Relaxed structures from a DFT study of these cases:
- a C dangling bond (backed by three Si) with added SH near the interface of SiO2 on the polar faces of 4H-SiC
- a C dangling bond (backed by three Si) near the interface of SiO2 on the polar faces of 4H-SiC

They can include metastable forms and reference structures, such as a clean host or a free molecule. Learned potentials proposed many of the starting structures, and made any amorphous part.

A periodic cell (C91H8O63SSi120, charge +2), relaxed in r2SCAN:
283
Lattice="11.0972 0 0 -0.4268 11.089 0 -0.8096 0.6209 25.9901" pbc="T T T"
C 4.053 4.633 0.474
C 4.927 1.623 0.628
C 3.153 7.611 0.621
C 10.834 0.094 0.73
C 7.928 1.03 0.745
C 1.888 2.404 0.718
C 0.95 5.276 0.705
C 6.146 6.851 0.688
C 8.26 9.014 0.691
C 2.305 10.56 0.722
C 9.988 3.017 0.765
C 7.009 3.876 0.78
C 9.168 6.045 0.792
C 0.173 8.269 0.789
C 5.284 9.801 0.757
Si 3.655 2.91 1.233
Si 2.747 5.85 1.171
Si 5.728 5.127 1.294
Si 7.834 7.315 1.349
Si 4.862 8.075 1.321
Si 1.882 8.809 1.333
Si 7.009 10.306 1.26
Si 4.022 11.033 1.345
Si 1.426 0.626 1.366
Si 6.576 2.167 1.37
Si 0.53 3.581 1.422
Si 8.711 4.299 1.386
Si -0.26 6.586 1.443
Si 9.962 9.482 1.368
Si 9.607 1.337 1.49
C 3.607 2.892 3.148
C 2.736 5.832 3.116
C 1.454 0.668 3.235
C 6.575 2.143 3.243
C 5.713 5.104 3.189
C 7.864 7.307 3.225
C 4.864 8.063 3.204
C 1.892 8.8 3.217
C 9.988 9.512 3.245
C 7.017 10.3 3.179
C 4.02 11.027 3.223
C 9.586 1.374 3.321
C 0.601 3.598 3.265
C 8.721 4.344 3.254
C -0.236 6.558 3.281
Si 3.175 1.169 3.847
Si 5.297 3.382 3.849
Si 2.331 4.12 3.822
Si 4.437 6.335 3.822
Si 1.486 7.067 3.848
Si 6.576 8.562 3.833
Si 6.155 0.417 3.86
Si 0.188 1.878 3.924
Si 8.282 2.621 3.892
Si 10.419 4.839 3.9
Si 7.423 5.585 3.855
Si 9.564 7.799 3.889
Si 3.595 9.299 3.858
Si 0.605 10.017 3.873
Si 8.707 10.737 3.896
C 6.159 0.407 5.748
C 3.174 1.165 5.747
C 5.301 3.373 5.741
C 2.332 4.117 5.727
C 7.432 5.587 5.742
C 4.443 6.335 5.722
C 1.484 7.066 5.738
C 6.58 8.556 5.729
C 3.598 9.296 5.75
C 0.19 1.888 5.79
C 8.287 2.622 5.767
C 10.432 4.841 5.768
C 9.575 7.799 5.764
C 0.612 10.024 5.763
C 8.713 10.745 5.772
Si 1.475 0.661 6.404
Si 9.569 1.386 6.391
Si 6.575 2.127 6.38
Si 3.602 2.884 6.388
Si 0.631 3.619 6.385
Si 8.716 4.352 6.377
Si 5.719 5.104 6.364
Si 2.753 5.837 6.383
Si -0.224 6.572 6.375
Si 7.855 7.319 6.365
Si 4.875 8.059 6.371
Si 1.9 8.792 6.388
Si 10.003 9.525 6.399
Si 7.005 10.268 6.397
Si 4.027 11.017 6.389
C 8.725 4.352 8.249
C 5.72 5.107 8.243
C -0.218 6.576 8.246
C 7.856 7.327 8.237
C 1.474 0.665 8.289
C 9.571 1.385 8.259
C 6.575 2.12 8.259
C 3.606 2.88 8.283
C 0.638 3.622 8.26
C 2.753 5.837 8.277
C 4.88 8.059 8.262
C 1.901 8.792 8.275
C 10.006 9.53 8.28
C 7.008 10.274 8.285
C 4.028 11.015 8.283
Si 6.986 3.851 8.843
Si 9.158 6.109 8.833
Si 7.869 0.91 8.923
Si 4.877 1.645 8.945
Si 1.906 2.394 8.932
Si 10.034 3.1 8.86
Si 4.029 4.602 8.923
Si 1.049 5.341 8.919
Si 6.159 6.826 8.894
Si 3.185 7.56 8.921
Si 0.195 8.296 8.908
Si 8.292 9.04 8.909
Si 5.304 9.778 8.926
Si 2.328 10.516 8.921
Si -0.667 11.26 8.915
C 10.049 3.09 10.72
C 6.981 3.844 10.691
C 9.159 6.116 10.68
C 7.876 0.918 10.83
C 1.905 2.405 10.834
C 4.035 4.605 10.826
C 1.049 5.339 10.825
C 6.163 6.826 10.788
C 3.19 7.564 10.823
C 0.191 8.291 10.794
C 8.294 9.041 10.801
C 5.307 9.78 10.827
C 2.325 10.52 10.806
C -0.67 11.271 10.803
C 4.877 1.646 10.869
Si 8.723 4.356 11.115
Si 1.469 0.673 11.424
Si 5.766 5.091 11.402
Si -0.262 6.559 11.413
Si 7.877 7.298 11.403
Si 1.893 8.797 11.434
Si 10.009 9.54 11.412
Si 9.582 1.423 11.471
Si 6.602 2.161 11.465
Si 3.598 2.899 11.513
Si 0.601 3.62 11.473
Si 2.761 5.843 11.468
Si 4.898 8.059 11.477
Si 7.016 10.276 11.453
Si 4.018 10.996 11.491
C 8.746 4.328 12.838
C 1.48 0.672 13.276
C 5.82 5.073 13.277
C -0.283 6.529 13.311
C 7.903 7.264 13.296
C 1.88 8.791 13.305
C 10.019 9.553 13.277
C 7.024 10.273 13.336
C 9.588 1.447 13.441
C 6.622 2.17 13.393
C 0.569 3.621 13.42
C 2.787 5.855 13.367
C 4.923 8.05 13.413
C 4.022 10.975 13.408
C 3.587 2.915 13.468
Si 7.637 5.434 13.818
Si 8.355 2.874 13.903
Si 10.196 4.79 13.873
Si 4.558 6.296 13.94
Si 1.422 7.069 13.916
Si 9.597 7.812 13.87
Si 0.619 10.042 13.907
Si 8.73 10.774 13.948
Si 6.171 0.422 13.981
Si 3.166 1.143 13.979
Si 0.23 1.87 14.014
Si 5.35 3.409 13.98
Si 6.664 8.524 13.985
Si 2.252 4.192 14.055
Si 3.558 9.213 14.05
C 8.716 4.406 15.163
H 1.26 7.142 15.362
O 9.54 7.948 15.498
O 6.065 0.423 15.592
O 2.967 1.022 15.608
O 5.518 3.622 15.607
O 4.806 6.161 15.564
O 6.994 8.565 15.613
O 0.676 10.211 15.55
O 8.737 10.523 15.576
O 0.443 1.659 15.668
O 2.007 4.479 15.665
O 3.335 8.94 15.662
Si 1.543 0.542 16.246
H 8.694 4.45 16.249
Si 8.492 9.014 16.154
Si 5.201 4.913 16.539
H 10.437 1.764 17.102
Si 2.413 5.136 17.101
O 2.454 6.75 17.099
Si 3.098 8.244 17.128
Si 6.25 0.737 17.155
O 7.477 1.777 17.302
O 3.892 4.573 17.423
O 6.298 5.281 17.66
O 8.769 8.977 17.719
O 4.917 1.444 17.76
O 4.564 8.174 17.79
O 1.239 11.503 17.844
O 6.113 10.396 17.872
O 10.045 1.531 17.955
O 2.115 9.107 18.081
O 1.504 4.567 18.311
Si 8.633 2.16 18.368
O 8.754 3.784 18.488
Si 5.601 9.059 18.643
O 8.981 6.495 18.684
Si 8.41 7.993 18.946
Si 1.503 10.324 18.957
O 6.799 8.056 19.055
Si 4.597 2.21 19.155
O 3.032 2.596 19.275
Si 5.92 5.038 19.261
O 5.527 3.481 19.419
Si 8.738 5.085 19.455
Si 1.92 3.695 19.623
H 4.871 5.932 19.743
O 0.094 10.003 19.67
O 8.187 1.474 19.768
O 4.874 9.551 19.987
O 7.274 5.229 20.132
O 0.579 2.983 20.191
O 2.528 10.673 20.185
O 5 1.163 20.313
O 9.062 8.59 20.288
O 9.854 4.879 20.606
Si 4.083 10.762 20.676
O 2.474 4.682 20.826
Si -0.991 9.697 20.821
Si 8.709 1.184 21.26
Si -0.477 3.611 21.252
O 9.289 11.003 21.314
O 9.568 2.494 21.719
O 1.066 6.733 21.722
Si 1.694 5.289 22.102
O -0.244 9.032 22.108
O 7.394 0.934 22.195
O 4.55 10.66 22.235
O 0.459 4.251 22.455
Si 0.179 7.626 22.74
Si 5.669 11.526 23.038
O 9.956 6.752 23.173
O 2.581 5.533 23.455
O 5.297 1.605 23.795
O 8.808 4.43 24.096
O 1.104 7.839 24.066
O 4.078 3.682 24.209
O 2.738 1.468 24.3
O 9.52 1.894 24.252
O 5.139 5.962 24.297
O 3.904 8.108 24.267
O 6.658 8.236 24.262
O 2.333 10.039 24.301
O 8.753 10.247 24.332
O 6.207 10.677 24.302
O -0.008 11.296 24.299
Si 9.534 5.864 24.435
Si 3.726 5.183 24.562
Si 4.137 2.179 24.72
H 1.674 4.139 24.692
Si 5.317 7.495 24.808
Si 2.409 8.498 24.754
Si 7.314 9.641 24.822
Si 9.593 11.561 24.845
Si 1.501 11.277 24.859
Si 8.711 3.079 25.022
S 0.772 3.197 24.992
O -0.141 5.716 25.302
O 8.52 6.756 25.341
O 7.323 2.189 25.359
H 6.23 4.474 25.677
H -0.662 8.834 25.684
H 4.447 10.43 25.653

A periodic cell (C91H8O63SSi120, charge +3, net moment 1 μB), relaxed in r2SCAN:
283
Lattice="11.0972 0 0 -0.4268 11.089 0 -0.8096 0.6209 25.9901" pbc="T T T"
C 4.055 4.635 0.471
C 4.925 1.625 0.628
C 3.153 7.615 0.616
C 10.832 0.095 0.729
C 7.926 1.031 0.741
C 1.89 2.409 0.708
C 0.952 5.273 0.698
C 6.147 6.854 0.685
C 8.261 9.015 0.69
C 2.303 10.563 0.721
C 9.985 3.018 0.76
C 7.009 3.877 0.778
C 9.17 6.046 0.787
C 0.174 8.271 0.786
C 5.283 9.804 0.755
Si 3.659 2.915 1.229
Si 2.749 5.853 1.163
Si 5.729 5.131 1.289
Si 7.834 7.318 1.343
Si 4.862 8.077 1.317
Si 1.882 8.811 1.329
Si 7.008 10.307 1.255
Si 4.02 11.035 1.343
Si 1.422 0.625 1.361
Si 6.574 2.169 1.366
Si 0.525 3.584 1.42
Si 8.709 4.301 1.381
Si -0.258 6.587 1.436
Si 9.961 9.483 1.364
Si 9.605 1.339 1.486
C 3.605 2.894 3.146
C 2.735 5.834 3.111
C 1.453 0.67 3.232
C 6.575 2.145 3.241
C 5.712 5.105 3.187
C 7.865 7.308 3.222
C 4.864 8.064 3.201
C 1.891 8.801 3.215
C 9.988 9.513 3.244
C 7.017 10.302 3.177
C 4.02 11.028 3.222
C 9.585 1.375 3.319
C 0.601 3.598 3.263
C 8.721 4.346 3.252
C -0.235 6.559 3.276
Si 3.174 1.171 3.842
Si 5.296 3.384 3.843
Si 2.33 4.123 3.816
Si 7.422 5.587 3.85
Si 4.436 6.337 3.817
Si 1.486 7.069 3.842
Si 6.576 8.564 3.827
Si 6.154 0.419 3.856
Si 0.187 1.879 3.92
Si 8.281 2.623 3.888
Si 10.419 4.841 3.895
Si 9.564 7.8 3.883
Si 3.595 9.3 3.854
Si 0.604 10.018 3.868
Si 8.706 10.739 3.891
C 6.159 0.407 5.747
C 3.173 1.166 5.745
C 5.3 3.374 5.739
C 2.332 4.118 5.725
C 7.432 5.587 5.739
C 4.442 6.336 5.719
C 1.484 7.067 5.736
C 6.58 8.557 5.726
C 3.598 9.297 5.748
C 0.19 1.889 5.789
C 8.287 2.623 5.766
C 10.432 4.842 5.766
C 9.576 7.8 5.762
C 0.613 10.025 5.761
C 8.713 10.746 5.771
Si 1.475 0.661 6.4
Si 9.568 1.387 6.386
Si 6.575 2.128 6.375
Si 3.602 2.884 6.383
Si 0.63 3.62 6.381
Si 8.716 4.353 6.372
Si 5.719 5.104 6.358
Si 2.754 5.837 6.378
Si -0.223 6.573 6.369
Si 7.856 7.319 6.359
Si 4.875 8.06 6.366
Si 1.901 8.792 6.383
Si 10.004 9.526 6.395
Si 7.005 10.268 6.393
Si 4.027 11.018 6.385
C 8.724 4.353 8.249
C 5.719 5.108 8.241
C -0.218 6.577 8.245
C 7.856 7.328 8.234
C 1.473 0.666 8.289
C 9.57 1.386 8.26
C 6.574 2.121 8.258
C 3.605 2.88 8.282
C 0.637 3.623 8.261
C 2.753 5.837 8.275
C 4.88 8.06 8.26
C 1.901 8.793 8.273
C 10.006 9.532 8.278
C 7.008 10.274 8.284
C 4.027 11.016 8.282
Si 6.985 3.85 8.84
Si 9.159 6.11 8.83
Si 7.869 0.909 8.922
Si 4.878 1.643 8.943
Si 1.907 2.393 8.931
Si 10.033 3.101 8.859
Si 4.029 4.601 8.921
Si 1.05 5.341 8.917
Si 6.16 6.826 8.891
Si 3.186 7.56 8.919
Si 0.196 8.295 8.905
Si 8.294 9.04 8.907
Si 5.305 9.777 8.924
Si 2.329 10.516 8.919
Si -0.665 11.259 8.914
C 10.05 3.089 10.726
C 6.979 3.844 10.69
C 9.158 6.118 10.678
C 7.875 0.919 10.83
C 1.904 2.407 10.834
C 4.034 4.606 10.825
C 1.049 5.34 10.825
C 6.162 6.827 10.786
C 3.19 7.565 10.823
C 0.191 8.292 10.794
C 8.293 9.042 10.8
C 5.306 9.781 10.826
C 2.324 10.52 10.805
C -0.671 11.273 10.804
C 4.876 1.647 10.869
Si 8.714 4.365 11.113
Si 1.466 0.676 11.427
Si 5.762 5.095 11.402
Si -0.265 6.562 11.416
Si 7.872 7.302 11.404
Si 1.89 8.8 11.437
Si 10.006 9.543 11.415
Si 9.579 1.424 11.479
Si 6.599 2.163 11.469
Si 3.596 2.902 11.518
Si 0.599 3.624 11.48
Si 2.759 5.846 11.472
Si 4.895 8.062 11.48
Si 7.013 10.279 11.456
Si 4.016 10.998 11.495
C 8.757 4.316 12.837
C 1.482 0.671 13.277
C 5.825 5.069 13.275
C -0.282 6.526 13.312
C 7.907 7.258 13.294
C 1.881 8.789 13.305
C 10.021 9.551 13.278
C 7.025 10.271 13.337
C 9.59 1.443 13.445
C 6.624 2.168 13.394
C 0.573 3.619 13.421
C 2.791 5.854 13.37
C 4.926 8.048 13.413
C 4.023 10.972 13.409
C 3.589 2.915 13.471
Si 7.636 5.435 13.823
Si 8.354 2.873 13.912
Si 10.198 4.791 13.88
Si 4.558 6.296 13.948
Si 1.421 7.07 13.925
Si 9.596 7.812 13.877
Si 0.618 10.043 13.915
Si 6.169 0.422 13.99
Si 3.166 1.144 13.988
Si 0.231 1.87 14.025
Si 5.35 3.409 13.99
Si 6.663 8.524 13.992
Si 8.729 10.772 13.958
Si 2.251 4.194 14.067
Si 3.557 9.213 14.06
C 8.712 4.41 15.163
H 1.257 7.142 15.37
O 9.54 7.946 15.501
O 6.064 0.421 15.596
O 2.967 1.019 15.612
O 5.525 3.625 15.611
O 4.814 6.159 15.565
O 6.997 8.56 15.614
O 0.675 10.213 15.554
O 8.737 10.518 15.581
O 0.448 1.661 15.672
O 1.999 4.482 15.669
O 3.331 8.935 15.664
H 8.686 4.456 16.248
Si 8.492 9.01 16.166
Si 1.544 0.541 16.258
Si 5.202 4.913 16.55
H 10.45 1.784 17.131
Si 2.409 5.134 17.111
O 2.452 6.749 17.097
Si 3.097 8.241 17.138
Si 6.255 0.732 17.164
O 7.485 1.771 17.297
O 3.889 4.569 17.42
O 6.298 5.281 17.667
O 8.771 8.973 17.726
O 4.922 1.438 17.766
O 4.567 8.169 17.786
O 6.119 10.386 17.868
O 1.239 11.502 17.852
O 10.046 1.525 17.969
O 2.114 9.107 18.083
O 1.502 4.562 18.317
Si 8.632 2.158 18.374
O 8.755 3.782 18.482
Si 5.603 9.053 18.645
O 8.983 6.491 18.683
Si 8.411 7.986 18.955
Si 1.5 10.321 18.966
O 6.799 8.048 19.057
Si 4.599 2.205 19.162
O 3.035 2.593 19.272
Si 5.924 5.034 19.272
O 5.53 3.476 19.419
Si 8.743 5.08 19.456
Si 1.921 3.688 19.629
O 0.087 10.001 19.669
O 8.177 1.476 19.772
H 4.874 5.926 19.753
O 4.869 9.547 19.982
O 7.28 5.222 20.137
O 0.583 2.973 20.197
O 2.524 10.667 20.193
O 4.996 1.158 20.32
O 9.062 8.583 20.296
O 9.861 4.873 20.602
Si 4.081 10.755 20.679
O 2.475 4.678 20.829
Si -0.995 9.696 20.824
Si 8.702 1.183 21.263
Si -0.476 3.604 21.253
O 9.28 11.001 21.314
O 9.565 2.491 21.721
O 1.071 6.734 21.723
Si 1.693 5.288 22.102
O -0.242 9.036 22.11
O 7.388 0.936 22.201
O 4.552 10.645 22.235
O 0.459 4.249 22.459
Si 0.184 7.63 22.737
Si 5.664 11.518 23.038
O 9.964 6.752 23.172
O 2.577 5.527 23.46
O 5.275 1.585 23.797
O 8.803 4.431 24.092
O 1.106 7.846 24.067
O 4.09 3.685 24.21
O 2.708 1.499 24.314
O 9.518 1.899 24.254
O 5.142 5.968 24.293
O 3.908 8.118 24.264
O 6.666 8.233 24.262
O 2.34 10.053 24.299
O 8.755 10.248 24.33
O 6.206 10.675 24.306
O -0.011 11.305 24.298
Si 9.538 5.859 24.427
Si 3.732 5.187 24.557
Si 4.131 2.182 24.72
H 1.713 4.101 24.661
Si 2.413 8.508 24.747
Si 5.319 7.5 24.802
Si 7.316 9.641 24.818
Si 9.589 11.563 24.841
Si 1.497 11.283 24.858
Si 8.7 3.08 25.016
S 0.772 3.206 24.992
O -0.132 5.683 25.295
O 8.538 6.758 25.34
O 7.314 2.19 25.355
H 6.228 4.477 25.674
H -0.661 8.837 25.681
H 4.447 10.432 25.651

A periodic cell (C91H8O63SSi120, charge +4), relaxed in r2SCAN:
283
Lattice="11.0972 0 0 -0.4268 11.089 0 -0.8096 0.6209 25.9901" pbc="T T T"
C 4.062 4.642 0.465
C 4.922 1.628 0.627
C 3.157 7.623 0.611
C 10.829 0.093 0.725
C 7.919 1.029 0.736
C 1.901 2.433 0.677
C 0.964 5.251 0.675
C 6.149 6.858 0.68
C 8.262 9.016 0.687
C 2.301 10.575 0.717
C 9.978 3.013 0.755
C 7.006 3.877 0.773
C 9.176 6.039 0.778
C 0.179 8.264 0.782
C 5.281 9.808 0.752
Si 3.668 2.929 1.229
Si 2.76 5.86 1.16
Si 5.733 5.137 1.287
Si 7.835 7.32 1.339
Si 4.865 8.082 1.316
Si 1.883 8.815 1.329
Si 7.006 10.307 1.253
Si 4.02 11.039 1.344
Si 1.409 0.622 1.363
Si 6.572 2.17 1.366
Si 0.496 3.582 1.435
Si 8.703 4.299 1.379
Si -0.266 6.589 1.438
Si 9.959 9.48 1.365
Si 9.596 1.333 1.486
C 3.603 2.898 3.141
C 2.734 5.837 3.106
C 1.451 0.677 3.228
C 6.573 2.146 3.239
C 8.72 4.346 3.248
C 5.713 5.108 3.184
C 7.867 7.307 3.218
C 4.864 8.066 3.199
C 1.891 8.805 3.212
C 9.988 9.513 3.242
C 7.016 10.303 3.175
C 4.018 11.031 3.221
C 9.582 1.376 3.317
C 0.599 3.596 3.263
C -0.232 6.556 3.273
Si 3.175 1.173 3.84
Si 5.297 3.387 3.842
Si 2.332 4.126 3.814
Si 7.421 5.589 3.848
Si 4.437 6.34 3.814
Si 1.488 7.072 3.841
Si 6.576 8.564 3.825
Si 6.154 0.419 3.854
Si 0.181 1.877 3.923
Si 8.278 2.623 3.887
Si 10.414 4.842 3.897
Si 9.564 7.801 3.882
Si 3.596 9.302 3.852
Si 0.604 10.019 3.867
Si 8.704 10.738 3.89
C 6.158 0.408 5.745
C 3.171 1.168 5.742
C 5.298 3.376 5.737
C 2.33 4.119 5.723
C 7.431 5.588 5.737
C 4.441 6.337 5.717
C 1.483 7.069 5.733
C 6.58 8.557 5.724
C 3.598 9.298 5.746
C 0.188 1.89 5.789
C 8.286 2.625 5.764
C 10.43 4.843 5.766
C 9.576 7.801 5.76
C 0.612 10.028 5.759
C 8.712 10.748 5.771
Si 1.474 0.662 6.398
Si 9.566 1.389 6.386
Si 6.573 2.129 6.373
Si 3.601 2.885 6.381
Si 0.628 3.622 6.38
Si 8.714 4.354 6.37
Si 5.718 5.105 6.355
Si 2.753 5.839 6.375
Si -0.224 6.575 6.367
Si 7.855 7.321 6.356
Si 4.875 8.061 6.362
Si 1.9 8.794 6.38
Si 10.003 9.527 6.392
Si 7.004 10.269 6.39
Si 4.027 11.019 6.382
C 8.722 4.354 8.249
C 5.718 5.109 8.239
C -0.218 6.578 8.244
C 7.855 7.33 8.232
C 1.473 0.667 8.288
C 9.569 1.388 8.261
C 6.572 2.122 8.257
C 3.604 2.882 8.281
C 0.636 3.624 8.262
C 2.752 5.838 8.274
C 4.879 8.061 8.258
C 1.9 8.794 8.272
C 10.005 9.533 8.277
C 7.007 10.275 8.282
C 4.026 11.017 8.28
Si 6.984 3.851 8.838
Si 9.159 6.112 8.827
Si 7.868 0.909 8.921
Si 4.877 1.643 8.942
Si 1.907 2.393 8.931
Si 10.031 3.103 8.859
Si 4.028 4.602 8.919
Si 1.051 5.342 8.916
Si 6.159 6.826 8.888
Si 3.186 7.561 8.917
Si 0.197 8.296 8.903
Si 8.294 9.04 8.905
Si 5.304 9.777 8.922
Si 2.329 10.516 8.917
Si -0.665 11.26 8.914
C 10.05 3.089 10.73
C 6.976 3.845 10.689
C 9.157 6.121 10.676
C 7.874 0.92 10.83
C 1.903 2.408 10.834
C 4.032 4.607 10.825
C 1.048 5.341 10.825
C 6.161 6.829 10.784
C 3.189 7.566 10.822
C 0.189 8.293 10.793
C 8.291 9.043 10.798
C 5.305 9.782 10.825
C 2.323 10.521 10.805
C -0.673 11.274 10.804
C 4.874 1.648 10.869
Si 8.706 4.372 11.113
Si 1.464 0.679 11.43
Si 5.758 5.099 11.403
Si -0.267 6.564 11.418
Si 7.869 7.306 11.404
Si 1.887 8.802 11.438
Si 10.003 9.545 11.417
Si 9.576 1.425 11.484
Si 6.597 2.166 11.471
Si 3.595 2.905 11.522
Si 0.598 3.627 11.485
Si 2.756 5.848 11.474
Si 4.892 8.064 11.482
Si 7.011 10.281 11.458
Si 4.013 11 11.498
C 8.765 4.308 12.837
C 1.483 0.67 13.278
C 5.829 5.067 13.274
C -0.281 6.525 13.313
C 7.909 7.255 13.292
C 1.881 8.788 13.306
C 10.021 9.549 13.279
C 7.026 10.269 13.337
C 9.591 1.44 13.447
C 6.624 2.167 13.395
C 0.575 3.618 13.423
C 2.792 5.854 13.371
C 4.927 8.047 13.413
C 4.023 10.97 13.409
C 3.59 2.915 13.472
Si 7.634 5.436 13.828
Si 8.351 2.873 13.919
Si 10.198 4.793 13.886
Si 1.419 7.071 13.932
Si 9.595 7.813 13.882
Si 0.617 10.045 13.921
Si 6.168 0.422 13.997
Si 3.165 1.145 13.995
Si 0.231 1.871 14.034
Si 5.349 3.41 13.997
Si 4.558 6.297 13.954
Si 6.662 8.525 13.998
Si 8.727 10.772 13.966
Si 2.25 4.196 14.075
Si 3.554 9.213 14.067
C 8.708 4.414 15.163
H 1.255 7.142 15.376
O 9.539 7.944 15.503
O 6.063 0.421 15.599
O 2.967 1.018 15.616
O 5.529 3.627 15.614
O 4.819 6.158 15.566
O 6.998 8.557 15.615
O 0.673 10.214 15.556
O 8.737 10.516 15.585
O 0.45 1.662 15.676
O 1.994 4.483 15.672
O 3.327 8.932 15.666
H 8.679 4.462 16.249
Si 8.492 9.008 16.175
Si 1.544 0.54 16.267
Si 5.203 4.913 16.559
Si 2.406 5.133 17.118
O 2.448 6.747 17.096
Si 3.095 8.239 17.145
Si 6.259 0.727 17.171
H 10.461 1.795 17.157
O 7.49 1.765 17.296
O 3.886 4.567 17.419
O 6.298 5.28 17.673
O 8.773 8.97 17.732
O 4.926 1.431 17.772
O 4.568 8.164 17.783
O 6.126 10.377 17.864
O 1.238 11.501 17.858
O 10.047 1.518 17.984
O 2.111 9.107 18.086
O 1.499 4.557 18.32
Si 8.631 2.156 18.38
O 8.757 3.78 18.48
Si 5.605 9.047 18.644
O 8.986 6.487 18.685
Si 8.411 7.98 18.961
Si 1.497 10.318 18.972
O 6.799 8.041 19.057
Si 4.602 2.201 19.167
O 3.037 2.588 19.271
Si 5.927 5.031 19.28
O 5.532 3.473 19.422
Si 8.746 5.077 19.457
Si 1.923 3.68 19.63
O 0.082 10.001 19.672
O 8.168 1.478 19.777
H 4.877 5.922 19.762
O 4.867 9.544 19.976
O 7.286 5.217 20.142
O 0.588 2.965 20.204
O 2.521 10.662 20.199
O 4.994 1.154 20.329
O 9.059 8.578 20.303
O 9.866 4.869 20.603
Si 4.079 10.749 20.678
O 2.478 4.671 20.829
Si -1.001 9.696 20.826
Si 8.696 1.184 21.266
Si -0.475 3.599 21.253
O 9.271 10.998 21.32
O 9.565 2.489 21.726
O 1.085 6.738 21.721
Si 1.696 5.287 22.096
O -0.243 9.039 22.114
O 7.384 0.942 22.212
O 4.553 10.63 22.233
O 0.459 4.25 22.463
Si 0.197 7.636 22.731
Si 5.659 11.508 23.034
O 9.988 6.741 23.174
O 2.575 5.521 23.462
O 5.251 1.559 23.804
O 8.797 4.424 24.088
O 1.113 7.854 24.068
O 4.107 3.691 24.212
O 2.673 1.539 24.324
O 9.521 1.902 24.258
O 5.147 5.975 24.286
O 3.916 8.132 24.26
O 6.683 8.224 24.266
O 2.348 10.073 24.298
O 8.757 10.247 24.327
O 6.204 10.667 24.305
O -0.013 11.313 24.293
Si 9.543 5.843 24.409
Si 3.741 5.194 24.549
H 1.78 4.036 24.607
Si 4.123 2.187 24.72
Si 2.421 8.523 24.74
Si 5.324 7.506 24.796
Si 7.319 9.64 24.814
Si 9.587 11.562 24.835
Si 1.492 11.295 24.853
Si 8.686 3.073 25.01
S 0.772 3.239 24.994
O 7.303 2.186 25.349
O -0.11 5.631 25.297
O 8.58 6.759 25.341
H 4.447 10.438 25.648
H 6.225 4.477 25.669
H -0.659 8.833 25.677
